Relaxed crystal structures

CaTi3O7 (Pnma), relaxed in r2SCAN:
{"group": "Pnma", "cell": {"a": 10.282, "b": 10.553, "c": 5.375}, "sites": [["Ca", "4c", 0.0783, 0.25, 0.1924], ["Ti", "4c", 0.2939, 0.25, 0.7075], ["Ti", "8d", 0.1859, 0.5211, 0.7163], ["O", "4c", 0.4564, 0.25, 0.6892], ["O", "8d", 0.0314, 0.5667, 0.7351], ["O", "8d", 0.227, 0.1209, 0.4741], ["O", "8d", 0.2326, 0.1206, 0.9516]]}

In3TaO7 (C2221), relaxed in r2SCAN:
{"group": "C222_1", "cell": {"a": 10.272, "b": 7.406, "c": 7.219}, "sites": [["In", "4b", 0, 0.5444, 0.25], ["In", "8c", 0.2373, 0.2386, 0.0081], ["Ta", "4b", 0, 0.0084, 0.25], ["O", "8c", 0.1343, 0.1814, 0.2906], ["O", "8c", 0.1253, 0.7929, 0.2713], ["O", "4a", 0.6268, 0, 0], ["O", "4a", 0.3562, 0, 0], ["O", "4a", 0.0637, 0, 0]]}

In3TaO7 (P-1), relaxed in r2SCAN:
{"group": "P-1", "cell": {"a": 6.209, "b": 6.222, "c": 7.402, "alpha": 73.79, "beta": 89.01, "gamma": 81.5}, "sites": [["In", "2i", 0.2628, 0.4525, 0.3998], ["In", "2i", 0.274, 0.468, 0.8812], ["In", "2i", 0.464, 0.9942, 0.246], ["Ta", "1a", 0, 0, 0], ["Ta", "1b", 0, 0, 0.5], ["O", "2i", 0.0671, 0.6428, 0.6116], ["O", "2i", 0.0992, 0.6807, 0.0264], ["O", "2i", 0.0967, 0.9465, 0.2642], ["O", "2i", 0.2907, 0.0915, 0.9412], ["O", "2i", 0.2922, 0.0576, 0.5301], ["O", "2i", 0.4366, 0.341, 0.1694], ["O", "2i", 0.4789, 0.3557, 0.6608]]}

In3SbO7 (P-1), relaxed in r2SCAN:
{"group": "P-1", "cell": {"a": 6.171, "b": 6.242, "c": 7.37, "alpha": 73.11, "beta": 89.66, "gamma": 82.05}, "sites": [["In", "2i", 0.2638, 0.4576, 0.3882], ["In", "2i", 0.2639, 0.4668, 0.8842], ["In", "2i", 0.4633, 0.9929, 0.2475], ["Sb", "1a", 0, 0, 0], ["Sb", "1b", 0, 0, 0.5], ["O", "2i", 0.0644, 0.6491, 0.6133], ["O", "2i", 0.0813, 0.6704, 0.0454], ["O", "2i", 0.101, 0.9396, 0.2664], ["O", "2i", 0.2935, 0.0744, 0.9484], ["O", "2i", 0.2952, 0.0593, 0.5221], ["O", "2i", 0.4417, 0.3415, 0.1639], ["O", "2i", 0.4677, 0.3584, 0.6631]]}

CdSn3O7 (P-1), relaxed in r2SCAN:
{"group": "P-1", "cell": {"a": 6.041, "b": 7.428, "c": 7.219, "alpha": 64.26, "beta": 103.06, "gamma": 107.85}, "sites": [["Sn", "2i", 0.2277, 0.0938, 0.1321], ["Sn", "2i", 0.2268, 0.5958, 0.134], ["Sn", "2i", 0.6795, 0.2466, 0.4072], ["Cd", "2i", 0.7255, 0.7649, 0.387], ["O", "2i", 0.0948, 0.8539, 0.0237], ["O", "2i", 0.5649, 0.7393, 0.0946], ["O", "2i", 0.8755, 0.4173, 0.1604], ["O", "2i", 0.3498, 0.3211, 0.2569], ["O", "2i", 0.5214, 0.9977, 0.3233], ["O", "2i", 0.0843, 0.905, 0.3997], ["O", "2i", 0.277, 0.5721, 0.4354]]}

CdGe3O7 (P-1), relaxed in r2SCAN:
{"group": "P-1", "cell": {"a": 6.592, "b": 6.527, "c": 6.543, "alpha": 76.01, "beta": 100.93, "gamma": 111.74}, "sites": [["Ge", "2i", 0.3362, 0.1332, 0.1027], ["Ge", "2i", 0.2229, 0.5898, 0.137], ["Ge", "2i", 0.7882, 0.2962, 0.3965], ["Cd", "2i", 0.7245, 0.8031, 0.431], ["O", "2i", 0.1925, 0.8691, 0.0422], ["O", "2i", 0.5291, 0.6978, 0.1225], ["O", "2i", 0.903, 0.4678, 0.159], ["O", "2i", 0.2292, 0.2952, 0.1997], ["O", "2i", 0.5475, 0.0956, 0.3018], ["O", "2i", 0.0782, 0.8684, 0.4389], ["O", "2i", 0.2869, 0.5696, 0.4398]]}

ZnGe3O7 (P-1), relaxed in r2SCAN:
{"group": "P-1", "cell": {"a": 5.448, "b": 6.869, "c": 6.588, "alpha": 64.66, "beta": 103.22, "gamma": 108.02}, "sites": [["Ge", "2i", 0.2293, 0.0906, 0.1341], ["Ge", "2i", 0.2269, 0.598, 0.1334], ["Ge", "2i", 0.6829, 0.2429, 0.4106], ["Zn", "2i", 0.7212, 0.7554, 0.3895], ["O", "2i", 0.0948, 0.8526, 0.0228], ["O", "2i", 0.5684, 0.7407, 0.098], ["O", "2i", 0.8721, 0.4169, 0.1617], ["O", "2i", 0.3465, 0.3173, 0.2583], ["O", "2i", 0.5306, 0.0006, 0.319], ["O", "2i", 0.0761, 0.8981, 0.397], ["O", "2i", 0.2737, 0.5705, 0.4378]]}

CaSn3O7 (P-1), relaxed in r2SCAN:
{"group": "P-1", "cell": {"a": 6.15, "b": 7.452, "c": 7.232, "alpha": 63.79, "beta": 104.09, "gamma": 108.88}, "sites": [["Sn", "2i", 0.2297, 0.0966, 0.1313], ["Sn", "2i", 0.2301, 0.6012, 0.1291], ["Sn", "2i", 0.6799, 0.2509, 0.4054], ["Ca", "2i", 0.7235, 0.7731, 0.3927], ["O", "2i", 0.0982, 0.8593, 0.0157], ["O", "2i", 0.5676, 0.7362, 0.0964], ["O", "2i", 0.8791, 0.4202, 0.1614], ["O", "2i", 0.3483, 0.3229, 0.257], ["O", "2i", 0.5218, 1.0059, 0.319], ["O", "2i", 0.0909, 0.9026, 0.3991], ["O", "2i", 0.2877, 0.5767, 0.4324]]}

CaSn3O7 (P-1), relaxed in r2SCAN:
{"group": "P-1", "cell": {"a": 5.969, "b": 7.447, "c": 7.519, "alpha": 63.01, "beta": 104.17, "gamma": 108.07}, "sites": [["Sn", "2i", 0.2134, 0.0908, 0.1338], ["Sn", "2i", 0.2176, 0.5825, 0.1291], ["Ca", "2i", 0.7115, 0.2499, 0.4015], ["Sn", "2i", 0.6741, 0.7524, 0.3883], ["O", "2i", 0.1083, 0.8545, 0.0324], ["O", "2i", 0.5775, 0.7307, 0.1127], ["O", "2i", 0.8624, 0.4492, 0.1303], ["O", "2i", 0.311, 0.2906, 0.2816], ["O", "2i", 0.505, 0.9774, 0.3141], ["O", "2i", 0.0096, 0.889, 0.3681], ["O", "2i", 0.2962, 0.5522, 0.4283]]}

SrSn3O7 (P-1), relaxed in r2SCAN:
{"group": "P-1", "cell": {"a": 6.318, "b": 7.481, "c": 7.242, "alpha": 64.61, "beta": 104.54, "gamma": 108.56}, "sites": [["Sn", "2i", 0.2357, 0.1013, 0.127], ["Sn", "2i", 0.2326, 0.6079, 0.1225], ["Sn", "2i", 0.6779, 0.252, 0.4015], ["Sr", "2i", 0.7445, 0.7837, 0.402], ["O", "2i", 0.0918, 0.8588, 0.0167], ["O", "2i", 0.5605, 0.7422, 0.0924], ["O", "2i", 0.8866, 0.4163, 0.1675], ["O", "2i", 0.356, 0.3367, 0.2413], ["O", "2i", 0.5201, 0.0159, 0.3111], ["O", "2i", 0.1193, 0.9266, 0.4028], ["O", "2i", 0.2848, 0.5869, 0.4255]]}

ZnSn3O7 (P-1), relaxed in r2SCAN:
{"group": "P-1", "cell": {"a": 5.833, "b": 7.298, "c": 7.206, "alpha": 63.93, "beta": 102.69, "gamma": 107.08}, "sites": [["Sn", "2i", 0.2288, 0.0891, 0.1318], ["Sn", "2i", 0.2272, 0.586, 0.1443], ["Sn", "2i", 0.6857, 0.2491, 0.4117], ["Zn", "2i", 0.723, 0.7622, 0.3732], ["O", "2i", 0.0983, 0.85, 0.0272], ["O", "2i", 0.5743, 0.7411, 0.1092], ["O", "2i", 0.8685, 0.4149, 0.1565], ["O", "2i", 0.3509, 0.3126, 0.2569], ["O", "2i", 0.5287, 0.9795, 0.3331], ["O", "2i", 0.0584, 0.8923, 0.3919], ["O", "2i", 0.2691, 0.5457, 0.451]]}

ZnSn3O7 (P63), relaxed in r2SCAN:
{"group": "P6_3", "cell": {"a": 7.948, "c": 4.789}, "sites": [["Zn", "2a", 0, 0, 0.2], ["Sn", "6c", 0.4175, 0.1208, 0.1889], ["O", "2b", "2/3", "1/3", 0.3834], ["O", "6c", 0.2366, 0.18, 0.4501], ["O", "6c", 0.374, 0.9064, 0.4679]]}

BeSn3O7 (P63), relaxed in r2SCAN:
{"group": "P6_3", "cell": {"a": 7.732, "c": 4.892}, "sites": [["Be", "2a", 0, 0, 0.43], ["Sn", "6c", 0.4087, 0.1188, 0.1694], ["O", "2b", "2/3", "1/3", 0.3621], ["O", "6c", 0.2197, 0.169, 0.4253], ["O", "6c", 0.3772, 0.9094, 0.4506]]}

ZnSn3O7 (P-1), relaxed in r2SCAN:
{"group": "P-1", "cell": {"a": 11.299, "b": 5.074, "c": 5.625, "alpha": 89.72, "beta": 123.58, "gamma": 77.1}, "sites": [["Zn", "2i", 0.3965, 0.8089, 0.8784], ["Sn", "2i", 0.1415, 0.9307, -0.0134], ["Sn", "2i", 0.5884, 0.7097, 0.5467], ["Sn", "2i", 0.8587, 0.5738, 0.5042], ["O", "2i", 0.0677, 0.7911, 0.2165], ["O", "2i", 0.2123, 0.215, 0.2632], ["O", "2i", 0.3654, 0.6598, 0.2388], ["O", "2i", 0.494, 0.0632, 0.2536], ["O", "2i", 0.6447, 0.5304, 0.282], ["O", "2i", 0.7895, 0.9335, 0.2396], ["O", "2i", 0.9312, 0.3647, 0.2755]]}

ZnSn3O7 (Cc), relaxed in r2SCAN:
{"group": "Cc", "cell": {"a": 22.047, "b": 5.042, "c": 5.616, "beta": 124.44}, "sites": [["Zn", "4a", 0.2, 0.7671, 0.9], ["Sn", "4a", 0.0832, 0.7505, 1.0567], ["Sn", "4a", 0.9413, 0.7501, 0.0723], ["Sn", "4a", 0.7988, 0.7507, 0.0891], ["O", "4a", 0.0443, 0.5722, 0.2799], ["O", "4a", 0.1144, 0.0637, 0.3264], ["O", "4a", 0.1927, 0.5995, 0.2938], ["O", "4a", 0.2601, 0.0526, 0.2895], ["O", "4a", 0.3349, 0.5803, 0.3483], ["O", "4a", 0.4012, 0.0762, 0.2887], ["O", "4a", 0.4774, 0.5807, 0.3419]]}

CaSn3O7 (Cc), relaxed in HSEsol:
{"group": "Cc", "cell": {"a": 22.524, "b": 5.166, "c": 5.601, "beta": 126.53}, "sites": [["Ca", "4a", 0.208, 0.7824, 0.96], ["Sn", "4a", 0.0945, 0.7529, 0.1672], ["Sn", "4a", 0.9561, 0.7485, 0.1749], ["Sn", "4a", 0.818, 0.7481, 0.1863], ["O", "4a", 0.0588, 0.5603, 0.393], ["O", "4a", 0.1279, 0.0053, 0.4951], ["O", "4a", 0.2068, 0.6364, 0.3932], ["O", "4a", 0.2857, 0.0408, 0.3845], ["O", "4a", 0.3512, 0.5766, 0.4431], ["O", "4a", 0.4209, 0.0799, 0.3978], ["O", "4a", 0.4914, 0.5755, 0.4557]]}

MgSn3O7 (Cc), relaxed in HSEsol:
{"group": "Cc", "cell": {"a": 21.71, "b": 5.003, "c": 5.557, "beta": 124.42}, "sites": [["Mg", "4a", 0.207, 0.7568, 0.94], ["Sn", "4a", 0.0832, 0.7554, 0.036], ["Sn", "4a", 0.9412, 0.7494, 0.0562], ["Sn", "4a", 0.7987, 0.7473, 0.0842], ["O", "4a", 0.0437, 0.5719, 0.2567], ["O", "4a", 0.1132, 0.0738, 0.2945], ["O", "4a", 0.1937, 0.5994, 0.267], ["O", "4a", 0.2585, 0.0555, 0.2799], ["O", "4a", 0.331, 0.5913, 0.3194], ["O", "4a", 0.4008, 0.0778, 0.2737], ["O", "4a", 0.4748, 0.5825, 0.3163]]}

In3TaO7 (P-1), relaxed in HSEsol:
{"group": "P-1", "cell": {"a": 6.89, "b": 5.356, "c": 7.744, "alpha": 90.12, "beta": 82.76, "gamma": 68.19}, "sites": [["In", "2i", 0.1964, 0.8978, 0.1012], ["Ta", "2i", 0.2917, 0.3497, 0.298], ["In", "2i", 0.8143, 0.0916, 0.3931], ["In", "2i", 0.7266, 0.6353, 0.1985], ["O", "2i", 0.015, 0.2997, 0.2579], ["O", "2i", 0.1428, 0.75, 0.3737], ["O", "2i", 0.279, 0.2283, 0.5316], ["O", "2i", 0.4426, 0.6072, 0.6915], ["O", "2i", 0.5662, 0.0158, 0.8031], ["O", "2i", 0.7129, 0.5135, 0.9438], ["O", "2i", 0.8704, 0.9153, 0.1298]]}

In3SbO7 (P-1), relaxed in HSEsol:
{"group": "P-1", "cell": {"a": 6.854, "b": 5.386, "c": 7.707, "alpha": 89.98, "beta": 81.96, "gamma": 68.22}, "sites": [["In", "2i", 0.1968, 0.8984, 0.0998], ["Sb", "2i", 0.2825, 0.357, 0.2948], ["In", "2i", 0.8005, 0.0984, 0.3992], ["In", "2i", 0.7205, 0.6428, 0.2013], ["O", "2i", 0.0136, 0.3016, 0.2569], ["O", "2i", 0.1422, 0.7484, 0.373], ["O", "2i", 0.2831, 0.2255, 0.5298], ["O", "2i", 0.4454, 0.6009, 0.6918], ["O", "2i", 0.5692, 0.0122, 0.8059], ["O", "2i", 0.711, 0.5117, 0.9448], ["O", "2i", 0.8693, 0.9183, 0.1335]]}

CdSn3O7 (P-1), relaxed in r2SCAN:
{"group": "P-1", "cell": {"a": 6.903, "b": 5.434, "c": 7.819, "alpha": 89.95, "beta": 81.1, "gamma": 66.72}, "sites": [["Cd", "2i", 0.2572, 0.8691, 0.0519], ["Sn", "2i", 0.2795, 0.3561, 0.296], ["Sn", "2i", 0.8353, 0.076, 0.3764], ["Sn", "2i", 0.7216, 0.6415, 0.2073], ["O", "2i", -0.0047, 0.3098, 0.2536], ["O", "2i", 0.1447, 0.7685, 0.3926], ["O", "2i", 0.2761, 0.2125, 0.5398], ["O", "2i", 0.4227, 0.6137, 0.6928], ["O", "2i", 0.5496, 0.0293, 0.7968], ["O", "2i", 0.6978, 0.5467, 0.9592], ["O", "2i", 0.8896, 0.875, 0.143]]}

CaSn3O7 (P-1), relaxed in HSEsol:
{"group": "P-1", "cell": {"a": 6.829, "b": 5.413, "c": 7.759, "alpha": 89.86, "beta": 79.41, "gamma": 66.52}, "sites": [["Ca", "2i", 0.2804, 0.867, 0.0408], ["Sn", "2i", 0.2828, 0.358, 0.2963], ["Sn", "2i", 0.841, 0.0702, 0.374], ["Sn", "2i", 0.7355, 0.6366, 0.206], ["O", "2i", 1.0066, 0.3, 0.2512], ["O", "2i", 0.1551, 0.7699, 0.3912], ["O", "2i", 0.2686, 0.2197, 0.5398], ["O", "2i", 0.4116, 0.6192, 0.7008], ["O", "2i", 0.5263, 0.0218, 0.7988], ["O", "2i", 0.6864, 0.5611, 0.9622], ["O", "2i", 0.9115, 0.8603, 0.142]]}

SrSn3O7 (P-1), relaxed in r2SCAN:
{"group": "P-1", "cell": {"a": 6.995, "b": 5.502, "c": 7.952, "alpha": 89.81, "beta": 79.68, "gamma": 66.28}, "sites": [["Sr", "2i", 0.2792, 0.8698, 0.0426], ["Sn", "2i", 0.2809, 0.3579, 0.2973], ["Sn", "2i", 0.8382, 0.0709, 0.3778], ["Sn", "2i", 0.7364, 0.6364, 0.2133], ["O", "2i", 0.0032, 0.2986, 0.2558], ["O", "2i", 0.1559, 0.7695, 0.3925], ["O", "2i", 0.2645, 0.2225, 0.5366], ["O", "2i", 0.4112, 0.6169, 0.7019], ["O", "2i", 0.5205, 0.0203, 0.786], ["O", "2i", 0.6907, 0.5822, 0.9633], ["O", "2i", 0.9143, 0.8509, 0.1539]]}
